Relaxed surfaces of NbZn2Al (P42/mmc)

Miller indices refer to the conventional cell with roughly a = 3.9 Å, c = 7.8 Å. A slab's termination, or an adsorbate's site, needn't be the most stable one. Unless it was free, the lattice is the bulk crystal's, which may come from another functional.

A (112) slab (8 Al, 8 Nb and 16 Zn atoms), relaxed in RPBE:
32
Lattice="5.6503 0 0 0 9.7143 0 0 0 21.6743" pbc="T T F"
Zn 1.382 2.383 7.23
Al 4.267 2.386 7.224
Zn 2.827 4.85 7.217
Zn 1.443 7.241 7.23
Al 4.208 7.243 7.224
Zn 5.649 9.707 7.217
Nb 5.626 4.83 7.545
Nb 2.85 9.688 7.545
Al 1.4 0.761 9.68
Zn 4.27 0.774 9.686
Zn 0.001 3.16 9.68
Nb 2.834 3.182 9.694
Al 1.425 5.618 9.68
Zn 4.205 5.631 9.686
Zn 2.824 8.017 9.68
Nb 5.641 8.039 9.694
Nb 0.009 1.53 11.981
Zn 2.826 1.552 11.994
Zn 1.445 3.938 11.988
Al 4.226 3.951 11.995
Nb 2.816 6.387 11.981
Zn 5.65 6.409 11.994
Zn 1.38 8.795 11.988
Al 4.25 8.808 11.995
Nb 0.025 4.739 14.129
Nb 2.8 9.596 14.129
Al 1.442 2.326 14.45
Zn 4.207 2.328 14.444
Al 1.383 7.183 14.45
Zn 4.268 7.185 14.444
Zn 2.824 4.719 14.457
Zn 0.001 9.576 14.457

A (112) slab with CO added as an adsorbate (8 Al, 1 C, 8 Nb, 1 O and 16 Zn atoms), relaxed in RPBE with the first 16 atoms held:
34
Lattice="5.6503 0 0 0 9.7143 0 0 0 21.6743" pbc="T T F"
Zn 1.382 2.383 5.98
Al 4.267 2.386 5.974
Zn 2.827 4.85 5.967
Zn 1.443 7.241 5.98
Al 4.208 7.243 5.974
Zn 5.649 9.707 5.967
Nb 5.626 4.83 6.295
Nb 2.85 9.688 6.295
Al 1.4 0.761 8.43
Zn 4.27 0.774 8.436
Zn 0.001 3.16 8.43
Nb 2.834 3.182 8.444
Al 1.425 5.618 8.43
Zn 4.205 5.631 8.436
Zn 2.824 8.017 8.43
Nb 5.641 8.039 8.444
Zn 2.829 1.539 10.73
Zn 1.457 3.924 10.716
Al 4.225 3.946 10.727
Zn 5.647 6.428 10.727
Zn 1.381 8.798 10.738
Al 4.249 8.813 10.746
Nb 0.015 1.534 10.752
Nb 2.812 6.381 10.758
Nb 0.04 4.74 12.875
Nb 2.796 9.604 12.877
Al 1.455 2.332 13.208
Zn 4.204 2.325 13.2
Zn 2.85 4.721 13.213
Al 1.376 7.192 13.207
Zn 4.27 7.189 13.202
Zn 5.649 9.584 13.217
C 5.563 4.687 14.973
O 5.508 4.664 16.139
